Relaxed structures from a DFT study of interstitial H near the interface of pseudomorphic Si0.5Ge0.5 on Si(001)

They can include metastable forms and reference structures, such as a clean host or a free molecule. Learned potentials proposed many of the starting structures, and made any amorphous part.

A periodic cell (Ge60HSi180, charge +1), relaxed in HSE06:
241
Lattice="12.174 0 0 0 12.174 0 0 0 33.1968" pbc="T T T"
Ge 7.905 0.597 0.685
Si 11.588 1.818 0.669
Si 3.041 3.021 0.727
Si 6.668 4.266 0.664
Ge 10.341 5.472 0.661
Ge 1.831 6.67 0.711
Si 5.461 7.969 0.682
Ge 9.112 9.164 0.697
Ge 0.624 10.311 0.694
Si 4.265 11.573 0.721
Ge 6.067 6.11 2.042
Ge 0.021 0.021 2.104
Si 3.648 1.207 2.104
Ge 7.243 2.453 2.101
Ge 10.992 3.628 2.092
Si 2.407 4.814 2.104
Ge 9.782 7.318 2.122
Si 1.223 8.496 2.116
Si 4.889 9.765 2.088
Si 8.473 10.962 2.119
Si 1.86 0.616 3.506
Si 5.437 1.789 3.508
Ge 9.121 3.042 3.513
Si 0.621 4.258 3.512
Ge 4.223 5.475 3.488
Ge 7.891 6.729 3.514
Si 11.633 7.879 3.509
Ge 3.051 9.153 3.497
Si 6.676 10.364 3.501
Ge 10.312 11.557 3.498
Ge 1.217 2.428 4.933
Ge 4.853 3.618 4.93
Si 0.017 6.064 4.876
Si 3.636 7.307 4.884
Si 7.276 8.562 4.881
Ge 10.988 9.701 4.894
Si 2.462 11.007 4.894
Si 6.073 12.171 4.888
Ge 9.716 1.211 4.982
Ge 8.487 4.873 4.954
Si 7.838 0.616 6.314
Si 6.675 4.218 6.341
Ge 10.385 5.479 6.333
Ge 1.836 6.662 6.298
Ge 5.46 7.907 6.27
Ge 9.114 9.083 6.303
Ge 0.639 10.424 6.321
Si 4.261 11.598 6.265
Si 11.569 1.813 6.363
Si 3.029 3.056 6.353
Ge 3.652 1.216 7.73
Si 7.248 2.412 7.701
Si 10.983 3.625 7.706
Si 2.459 4.852 7.731
Ge 6.062 6.053 7.73
Si 9.711 7.278 7.745
Ge 1.197 8.526 7.721
Ge 4.843 9.778 7.686
Ge 8.536 10.979 7.7
Si 0.001 0.04 7.774
Si 1.816 0.618 9.146
Si 5.476 1.865 9.135
Ge 9.119 3.013 9.055
Ge 0.621 4.238 9.133
Si 4.234 5.444 9.138
Si 7.897 6.707 9.093
Ge 6.692 10.367 9.137
Si 10.371 11.528 9.111
Ge 11.52 7.909 9.167
Ge 3.026 9.155 9.166
Ge 9.702 1.156 10.509
Si 1.272 2.424 10.546
Si 4.822 3.641 10.519
Ge 8.472 4.872 10.473
Si 0.046 6.079 10.537
Si 10.909 9.754 10.548
Si 2.398 11.001 10.526
Ge 6.097 0.06 10.562
Ge 3.658 7.266 10.568
Ge 7.306 8.498 10.556
Ge 11.611 1.727 11.901
Si 3.051 3.034 11.949
Ge 6.647 4.222 11.947
Ge 10.33 5.568 11.874
Ge 0.583 10.368 11.927
Ge 4.209 11.6 11.943
Si 7.92 0.609 12.002
Si 1.815 6.653 11.957
Si 5.485 7.886 11.962
Si 9.118 9.189 11.951
Ge 10.61 3.54 13.134
Si 3.634 1.25 13.348
Si 2.483 4.866 13.326
Ge 1.226 8.496 13.338
Ge 4.886 9.729 13.337
Si 7.271 2.402 13.362
Ge 6.062 6.084 13.407
Ge 9.684 7.359 13.379
Si 8.551 10.979 13.355
Si 12.149 12.139 13.402
H 11.754 3.926 14.291
Ge 1.826 0.61 14.743
Ge 5.448 1.819 14.788
Si 9.001 3.031 14.804
Si 4.232 5.46 14.808
Si 7.902 6.671 14.796
Ge 11.551 7.961 14.799
Ge 3.069 9.081 14.798
Ge 6.731 10.379 14.771
Si 10.344 11.548 14.759
Si 0.908 4.366 14.969
Si 6.086 0.001 16.204
Ge 9.731 1.208 16.165
Si 4.875 3.673 16.187
Si 8.517 4.879 16.17
Si 3.663 7.259 16.208
Ge 7.319 8.501 16.202
Si 10.945 9.79 16.2
Ge 2.447 10.951 16.212
Ge 1.273 2.422 16.262
Ge 0.026 6.14 16.263
Si 6.701 4.272 17.549
Si 7.891 0.603 17.576
Si 11.551 1.841 17.594
Si 3.122 3.055 17.622
Si 10.324 5.452 17.576
Si 1.881 6.727 17.633
Si 5.463 7.895 17.579
Si 9.159 9.144 17.581
Si 0.584 10.36 17.581
Si 4.295 11.57 17.59
Si 12.171 0.011 18.941
Si 7.305 2.444 18.921
Si 6.095 6.082 18.935
Si 9.751 7.304 18.926
Si 4.874 9.732 18.936
Si 8.522 10.959 18.936
Si 3.686 1.212 18.96
Si 10.949 3.655 18.953
Si 2.457 4.874 18.962
Si 1.223 8.551 18.956
Si 1.833 0.617 20.292
Si 5.501 1.832 20.31
Si 9.122 3.043 20.299
Si 0.614 4.264 20.298
Si 4.28 5.481 20.313
Si 7.922 6.7 20.288
Si 11.572 7.907 20.296
Si 3.051 9.15 20.307
Si 6.701 10.341 20.295
Si 10.345 11.572 20.297
Si 10.957 9.739 21.648
Si 9.737 1.22 21.658
Si 1.221 2.437 21.654
Si 4.881 3.654 21.667
Si 8.525 4.875 21.652
Si 0.008 6.088 21.658
Si 3.66 7.314 21.656
Si 7.312 8.52 21.654
Si 2.439 10.971 21.661
Si 6.1 12.171 21.656
Si 7.919 0.606 23.018
Si 11.567 1.829 23.01
Si 3.047 3.047 23.012
Si 6.705 4.266 23.019
Si 10.352 5.479 23.011
Si 1.834 6.699 23.012
Si 5.485 7.917 23.013
Si 9.136 9.131 23.012
Si 0.609 10.351 23.008
Si 4.268 11.575 23.013
Si -0.001 0.002 24.368
Si 3.656 1.223 24.37
Si 7.311 2.435 24.372
Si 10.96 3.654 24.37
Si 2.439 4.873 24.369
Si 6.091 6.091 24.373
Si 9.744 7.304 24.369
Si 1.219 8.526 24.367
Si 4.874 9.744 24.366
Si 8.527 10.954 24.373
Si 1.827 0.614 25.722
Si 5.482 1.83 25.726
Si 9.136 3.042 25.729
Si 0.611 4.267 25.726
Si 4.264 5.479 25.727
Si 7.919 6.696 25.729
Si 11.568 7.916 25.727
Si 3.046 9.134 25.721
Si 6.698 10.347 25.726
Si 10.35 11.566 25.73
Si 6.088 0.001 27.08
Si 9.742 1.218 27.089
Si 1.22 2.441 27.081
Si 4.874 3.653 27.084
Si 8.524 4.867 27.086
Si 0.001 6.091 27.087
Si 3.65 7.306 27.078
Si 7.305 8.521 27.084
Si 10.957 9.741 27.087
Si 2.437 10.961 27.076
Si 7.91 0.609 28.44
Si 11.572 1.829 28.441
Si 3.047 3.047 28.439
Si 6.698 4.257 28.444
Si 10.349 5.478 28.443
Si 1.828 6.702 28.442
Si 5.476 7.907 28.433
Si 9.127 9.133 28.444
Si 0.614 10.354 28.436
Si 4.26 11.567 28.435
Si 0.013 0.004 29.797
Si 3.65 1.218 29.794
Si 7.299 2.428 29.805
Si 10.961 3.651 29.801
Si 2.44 4.875 29.797
Si 6.08 6.082 29.796
Si 9.73 7.303 29.798
Si 1.219 8.532 29.795
Si 4.868 9.735 29.783
Si 8.518 10.962 29.801
Si 11.56 7.919 31.14
Si 6.682 10.349 31.147
Si 10.356 11.574 31.143
Si 1.838 0.606 31.166
Si 5.464 1.828 31.162
Si 9.131 3.037 31.153
Si 0.621 4.254 31.152
Si 4.26 5.48 31.167
Si 7.898 6.696 31.154
Si 3.05 9.134 31.152
Si 9.767 1.221 32.512
Si 1.236 2.434 32.526
Si 4.842 3.646 32.531
Si 8.482 4.854 32.496
Si 0.005 6.091 32.478
Si 3.667 7.319 32.514
Si 7.275 8.523 32.505
Si 10.953 9.747 32.489
Si 2.473 10.958 32.522
Si 6.053 12.164 32.507

A periodic cell (Ge60HSi180, net moment 1 μB), relaxed in HSE06:
241
Lattice="12.174 0 0 0 12.174 0 0 0 33.1968" pbc="T T T"
Ge 7.91 0.591 0.687
Si 11.594 1.811 0.671
Si 3.046 3.014 0.729
Si 6.673 4.261 0.667
Ge 10.345 5.462 0.659
Ge 1.836 6.661 0.711
Si 5.467 7.961 0.682
Ge 9.118 9.157 0.696
Ge 0.634 10.301 0.692
Si 4.271 11.567 0.723
Ge 6.075 6.106 2.046
Ge 0.034 0.01 2.1
Si 3.656 1.2 2.107
Ge 7.25 2.447 2.103
Ge 10.999 3.621 2.093
Si 2.416 4.807 2.108
Ge 9.787 7.307 2.118
Si 1.231 8.486 2.117
Si 4.898 9.756 2.089
Si 8.482 10.954 2.119
Si 1.869 0.604 3.507
Si 5.447 1.78 3.512
Ge 9.129 3.034 3.514
Si 0.63 4.246 3.514
Ge 4.232 5.466 3.494
Ge 7.902 6.723 3.519
Si 11.639 7.859 3.503
Ge 3.062 9.139 3.499
Si 6.686 10.352 3.502
Ge 10.329 11.541 3.492
Ge 1.228 2.416 4.935
Ge 4.867 3.609 4.936
Si 0.028 6.051 4.879
Si 3.65 7.296 4.893
Si 7.288 8.556 4.89
Ge 10.991 9.675 4.885
Si 2.471 10.991 4.892
Si 6.085 12.158 4.887
Ge 9.741 1.197 4.97
Ge 8.5 4.867 4.958
Si 7.87 0.593 6.296
Si 6.692 4.207 6.345
Ge 10.4 5.466 6.341
Ge 1.847 6.647 6.303
Ge 5.476 7.894 6.282
Ge 9.127 9.074 6.316
Ge 0.643 10.389 6.304
Si 4.271 11.582 6.262
Si 11.581 1.802 6.366
Si 3.042 3.042 6.355
Si 0 0 7.745
Ge 3.665 1.198 7.728
Si 7.298 2.388 7.673
Si 11 3.615 7.719
Si 2.469 4.836 7.735
Ge 6.086 6.041 7.745
Ge 1.204 8.508 7.73
Ge 4.853 9.767 7.696
Ge 8.556 10.977 7.712
Si 9.725 7.265 7.756
Si 1.81 0.567 9.107
Si 5.532 1.826 9.089
Ge 9.135 3.006 9.068
Si 4.245 5.429 9.139
Si 7.924 6.683 9.119
Ge 6.707 10.356 9.142
Si 10.386 11.54 9.132
Ge 0.639 4.235 9.15
Ge 11.531 7.893 9.183
Ge 3.036 9.132 9.177
Si 4.911 3.602 10.449
Ge 9.748 1.178 10.547
Si 1.233 2.346 10.492
Ge 8.514 4.861 10.514
Si 2.403 10.986 10.527
Ge 6.12 0.052 10.568
Si 0.037 6.066 10.571
Ge 3.669 7.242 10.585
Ge 7.32 8.487 10.561
Si 10.914 9.751 10.551
Si 3.172 2.716 11.679
Ge 10.363 5.504 11.948
Ge 0.574 10.4 11.932
Ge 4.232 11.557 11.939
Si 7.944 0.616 12.006
Ge 11.608 1.822 11.975
Ge 6.667 4.206 11.956
Si 1.8 6.707 11.972
Si 5.503 7.863 11.967
Si 9.124 9.19 11.959
H 2.76 3.961 12.652
Ge 4.9 9.698 13.343
Si 12.148 0.001 13.393
Si 3.673 1.193 13.354
Si 7.343 2.418 13.379
Ge 10.958 3.675 13.412
Ge 6.055 6.065 13.414
Ge 9.685 7.353 13.372
Ge 1.203 8.537 13.353
Si 8.561 10.985 13.359
Si 2.32 5.182 13.644
Ge 1.82 0.64 14.742
Ge 5.483 1.85 14.775
Si 9.1 3.077 14.785
Si 7.899 6.672 14.799
Ge 11.531 7.966 14.816
Ge 3.064 9.095 14.805
Ge 6.734 10.388 14.774
Si 10.35 11.572 14.765
Si 0.563 4.318 14.851
Si 4.246 5.524 14.881
Si 6.079 0.019 16.2
Ge 9.72 1.232 16.169
Ge 1.219 2.482 16.209
Si 4.856 3.681 16.193
Si 8.506 4.877 16.178
Ge 7.312 8.507 16.205
Si 10.936 9.806 16.201
Ge 2.442 10.976 16.208
Ge 12.136 6.114 16.26
Si 3.665 7.308 16.256
Si 6.684 4.284 17.549
Si 7.882 0.618 17.574
Si 11.548 1.846 17.59
Si 3.073 3.074 17.591
Si 10.279 5.483 17.608
Si 1.841 6.718 17.608
Si 5.464 7.936 17.613
Si 9.149 9.159 17.586
Si 0.578 10.372 17.579
Si 4.287 11.592 17.588
Si 12.163 0.022 18.942
Si 3.66 1.238 18.941
Si 7.291 2.458 18.921
Si 10.934 3.664 18.947
Si 6.083 6.097 18.94
Si 1.207 8.548 18.941
Si 8.509 10.976 18.937
Si 2.439 4.886 18.954
Si 9.723 7.327 18.95
Si 4.87 9.768 18.955
Si 1.824 0.627 20.29
Si 5.479 1.849 20.3
Si 9.112 3.053 20.298
Si 0.599 4.273 20.293
Si 4.264 5.493 20.308
Si 7.9 6.717 20.304
Si 11.561 7.921 20.299
Si 3.034 9.157 20.298
Si 6.695 10.366 20.309
Si 10.336 11.583 20.296
Si 6.086 0.021 21.658
Si 9.727 1.23 21.658
Si 1.211 2.448 21.651
Si 4.869 3.667 21.663
Si 8.515 4.885 21.654
Si 12.172 6.097 21.656
Si 3.648 7.325 21.652
Si 7.294 8.537 21.665
Si 10.947 9.752 21.65
Si 2.428 10.978 21.657
Si 7.909 0.619 23.021
Si 11.559 1.837 23.009
Si 3.037 3.055 23.01
Si 6.695 4.274 23.018
Si 10.344 5.487 23.011
Si 1.824 6.708 23.01
Si 5.469 7.928 23.017
Si 9.127 9.14 23.015
Si 0.6 10.361 23.009
Si 4.257 11.582 23.011
Si 12.166 0.011 24.369
Si 3.647 1.23 24.368
Si 7.304 2.446 24.374
Si 10.954 3.662 24.37
Si 2.432 4.881 24.368
Si 6.083 6.099 24.372
Si 9.737 7.312 24.37
Si 1.211 8.534 24.366
Si 4.863 9.754 24.37
Si 8.517 10.964 24.373
Si 1.821 0.619 25.723
Si 5.476 1.834 25.725
Si 9.131 3.049 25.73
Si 0.606 4.272 25.726
Si 4.258 5.483 25.726
Si 7.912 6.7 25.728
Si 11.562 7.922 25.728
Si 3.037 9.14 25.723
Si 6.691 10.352 25.727
Si 10.343 11.572 25.729
Si 6.083 0.005 27.08
Si 9.738 1.223 27.089
Si 1.216 2.446 27.082
Si 4.87 3.656 27.084
Si 8.521 4.872 27.087
Si 12.172 6.096 27.087
Si 3.646 7.31 27.078
Si 7.301 8.525 27.084
Si 10.952 9.746 27.087
Si 2.431 10.966 27.078
Si 7.907 0.61 28.44
Si 11.569 1.83 28.442
Si 3.045 3.048 28.44
Si 6.696 4.257 28.444
Si 10.347 5.48 28.444
Si 1.826 6.703 28.442
Si 5.474 7.908 28.433
Si 9.125 9.134 28.444
Si 0.61 10.356 28.437
Si 4.258 11.568 28.436
Si 0.013 0.006 29.799
Si 3.65 1.219 29.796
Si 7.298 2.428 29.805
Si 10.96 3.652 29.801
Si 2.44 4.875 29.797
Si 6.079 6.082 29.795
Si 9.73 7.304 29.798
Si 1.219 8.533 29.796
Si 4.868 9.735 29.783
Si 8.518 10.962 29.801
Si 11.562 7.916 31.141
Si 6.684 10.346 31.147
Si 10.357 11.572 31.144
Si 1.839 0.603 31.168
Si 5.466 1.825 31.164
Si 9.132 3.033 31.152
Si 0.622 4.251 31.153
Si 4.261 5.476 31.167
Si 7.899 6.692 31.153
Si 3.053 9.131 31.151
Si 9.77 1.217 32.513
Si 1.24 2.431 32.527
Si 4.846 3.643 32.533
Si 8.484 4.848 32.495
Si 0.008 6.087 32.478
Si 3.671 7.315 32.515
Si 7.279 8.52 32.504
Si 10.958 9.743 32.49
Si 2.479 10.953 32.521
Si 6.057 12.16 32.508

A periodic cell (Ge60HSi180, net moment 1 μB), relaxed in HSE06:
241
Lattice="12.174 0 0 0 12.174 0 0 0 33.1968" pbc="T T T"
Ge 7.911 0.59 0.687
Si 11.594 1.813 0.672
Si 3.046 3.016 0.729
Si 6.673 4.259 0.663
Ge 10.347 5.465 0.662
Ge 1.836 6.663 0.711
Si 5.467 7.963 0.682
Ge 9.121 9.156 0.695
Ge 0.631 10.305 0.697
Si 4.271 11.568 0.723
Ge 6.073 6.102 2.039
Ge 0.029 0.015 2.108
Si 3.655 1.202 2.106
Ge 7.25 2.448 2.102
Ge 11 3.622 2.095
Si 2.416 4.809 2.107
Ge 9.79 7.31 2.123
Si 1.233 8.489 2.119
Si 4.898 9.758 2.088
Si 8.486 10.953 2.116
Si 1.869 0.608 3.509
Si 5.447 1.783 3.509
Ge 9.129 3.033 3.515
Si 0.63 4.25 3.515
Ge 4.233 5.468 3.492
Ge 7.899 6.715 3.511
Si 11.643 7.869 3.51
Ge 3.063 9.141 3.5
Si 6.692 10.352 3.496
Ge 10.321 11.547 3.502
Ge 1.23 2.42 4.937
Ge 4.865 3.612 4.935
Si 0.029 6.056 4.88
Si 3.651 7.298 4.895
Si 7.284 8.546 4.877
Ge 10.999 9.688 4.896
Si 2.475 10.996 4.894
Si 6.096 12.161 4.878
Ge 9.727 1.202 4.985
Ge 8.498 4.864 4.957
Si 4.289 11.579 6.247
Si 7.85 0.607 6.317
Si 6.689 4.209 6.347
Ge 10.398 5.467 6.338
Ge 1.847 6.653 6.305
Ge 5.479 7.892 6.283
Ge 9.121 9.059 6.296
Ge 0.652 10.41 6.322
Si 11.582 1.802 6.365
Si 3.043 3.048 6.357
Ge 3.692 1.194 7.705
Si 7.265 2.405 7.708
Si 10.999 3.614 7.711
Si 2.469 4.843 7.74
Ge 6.086 6.04 7.748
Ge 1.206 8.516 7.733
Ge 4.859 9.77 7.688
Ge 8.545 10.955 7.685
Si 0.016 0.028 7.772
Si 9.721 7.263 7.752
Si 1.862 0.589 9.111
Si 5.49 1.861 9.139
Ge 9.135 3.017 9.063
Ge 0.63 4.232 9.146
Si 4.247 5.435 9.147
Si 7.924 6.686 9.121
Ge 6.705 10.366 9.141
Si 10.377 11.502 9.095
Ge 11.528 7.887 9.178
Ge 3.044 9.143 9.171
Ge 9.691 1.123 10.475
Si 1.35 2.392 10.492
Si 4.832 3.635 10.532
Ge 8.509 4.86 10.518
Si 10.917 9.742 10.546
Si 2.413 10.99 10.527
Ge 6.117 0.063 10.573
Si 0.046 6.063 10.565
Ge 3.667 7.254 10.578
Ge 7.314 8.496 10.561
Ge 11.725 1.477 11.698
Ge 10.344 5.569 11.934
Ge 0.604 10.319 11.924
Ge 4.221 11.601 11.947
Si 7.937 0.633 12.017
Si 3.06 3.039 11.964
Ge 6.657 4.23 11.958
Si 1.834 6.617 11.966
Si 5.493 7.885 11.97
Si 9.115 9.217 11.952
H 11.261 2.736 12.677
Ge 1.23 8.455 13.345
Ge 4.887 9.729 13.341
Si 3.657 1.255 13.354
Si 7.328 2.439 13.378
Si 2.435 4.839 13.364
Ge 6.051 6.085 13.421
Ge 9.674 7.395 13.378
Si 8.553 11 13.361
Si 0.011 12.083 13.399
Ge 10.836 3.988 13.679
Ge 1.832 0.631 14.744
Ge 5.482 1.842 14.785
Si 0.676 4.334 14.836
Si 4.205 5.457 14.804
Si 7.898 6.678 14.802
Ge 11.541 7.967 14.813
Ge 3.065 9.081 14.8
Ge 6.73 10.391 14.775
Si 10.349 11.573 14.758
Si 9.019 3.092 14.864
Si 6.082 0.014 16.204
Ge 9.723 1.227 16.175
Ge 1.213 2.47 16.208
Si 4.857 3.682 16.19
Si 8.473 4.901 16.221
Ge 0.017 6.12 16.245
Si 3.652 7.258 16.21
Ge 7.309 8.508 16.205
Si 10.941 9.808 16.197
Ge 2.439 10.961 16.207
Si 7.882 0.612 17.579
Si 11.547 1.846 17.593
Si 3.074 3.068 17.585
Si 6.658 4.294 17.58
Si 10.313 5.473 17.579
Si 1.859 6.731 17.625
Si 5.449 7.905 17.582
Si 9.153 9.155 17.579
Si 0.578 10.372 17.582
Si 4.285 11.583 17.586
Si 12.164 0.021 18.943
Si 3.659 1.233 18.938
Si 7.289 2.454 18.923
Si 10.936 3.665 18.948
Si 9.742 7.317 18.932
Si 4.862 9.744 18.934
Si 8.512 10.968 18.938
Si 2.441 4.881 18.953
Si 6.066 6.102 18.956
Si 1.213 8.557 18.951
Si 1.825 0.626 20.291
Si 5.478 1.842 20.299
Si 9.111 3.052 20.296
Si 0.602 4.272 20.294
Si 4.253 5.492 20.32
Si 7.91 6.712 20.291
Si 11.564 7.919 20.298
Si 3.038 9.159 20.303
Si 6.69 10.349 20.294
Si 10.337 11.58 20.297
Si 6.084 0.008 21.649
Si 10.95 9.749 21.65
Si 9.727 1.228 21.656
Si 1.212 2.447 21.652
Si 4.868 3.662 21.665
Si 8.515 4.883 21.651
Si 12.172 6.095 21.656
Si 3.641 7.325 21.66
Si 7.3 8.53 21.657
Si 2.431 10.979 21.66
Si 7.907 0.613 23.013
Si 11.559 1.835 23.008
Si 3.038 3.053 23.013
Si 6.696 4.271 23.016
Si 10.344 5.485 23.009
Si 1.82 6.708 23.016
Si 5.473 7.923 23.013
Si 9.128 9.137 23.012
Si 0.602 10.36 23.009
Si 4.26 11.58 23.014
Si 12.167 0.009 24.368
Si 3.649 1.229 24.37
Si 7.304 2.441 24.369
Si 10.954 3.66 24.368
Si 2.432 4.879 24.369
Si 6.083 6.096 24.372
Si 9.737 7.31 24.369
Si 1.209 8.533 24.369
Si 4.866 9.749 24.367
Si 8.518 10.962 24.371
Si 1.822 0.617 25.723
Si 5.477 1.833 25.725
Si 9.131 3.046 25.727
Si 0.606 4.27 25.726
Si 4.259 5.481 25.726
Si 7.912 6.699 25.727
Si 11.56 7.921 25.729
Si 3.04 9.137 25.721
Si 6.692 10.351 25.726
Si 10.344 11.571 25.728
Si 6.084 0.004 27.08
Si 9.739 1.221 27.088
Si 1.217 2.444 27.082
Si 4.871 3.655 27.084
Si 8.521 4.87 27.085
Si 12.172 6.094 27.086
Si 3.647 7.309 27.078
Si 7.302 8.524 27.084
Si 10.952 9.745 27.088
Si 2.433 10.964 27.076
Si 7.908 0.609 28.44
Si 11.57 1.829 28.441
Si 3.045 3.048 28.44
Si 6.697 4.257 28.444
Si 10.347 5.478 28.443
Si 1.826 6.702 28.442
Si 5.474 7.908 28.434
Si 9.124 9.134 28.444
Si 0.611 10.355 28.436
Si 4.258 11.567 28.435
Si 0.013 0.005 29.798
Si 3.65 1.218 29.795
Si 7.299 2.428 29.805
Si 10.961 3.651 29.801
Si 2.441 4.875 29.797
Si 6.08 6.082 29.795
Si 9.73 7.303 29.797
Si 1.22 8.532 29.795
Si 4.868 9.735 29.784
Si 8.518 10.962 29.802
Si 11.564 7.916 31.14
Si 6.684 10.346 31.147
Si 10.358 11.571 31.145
Si 1.84 0.604 31.168
Si 5.466 1.824 31.162
Si 9.133 3.033 31.153
Si 0.623 4.251 31.153
Si 4.262 5.477 31.167
Si 7.9 6.693 31.154
Si 3.051 9.132 31.152
Si 9.771 1.218 32.513
Si 1.24 2.432 32.528
Si 4.846 3.642 32.531
Si 8.486 4.85 32.497
Si 0.009 6.087 32.478
Si 3.671 7.316 32.515
Si 7.28 8.52 32.505
Si 10.96 9.743 32.489
Si 2.477 10.955 32.523
Si 6.057 12.161 32.509
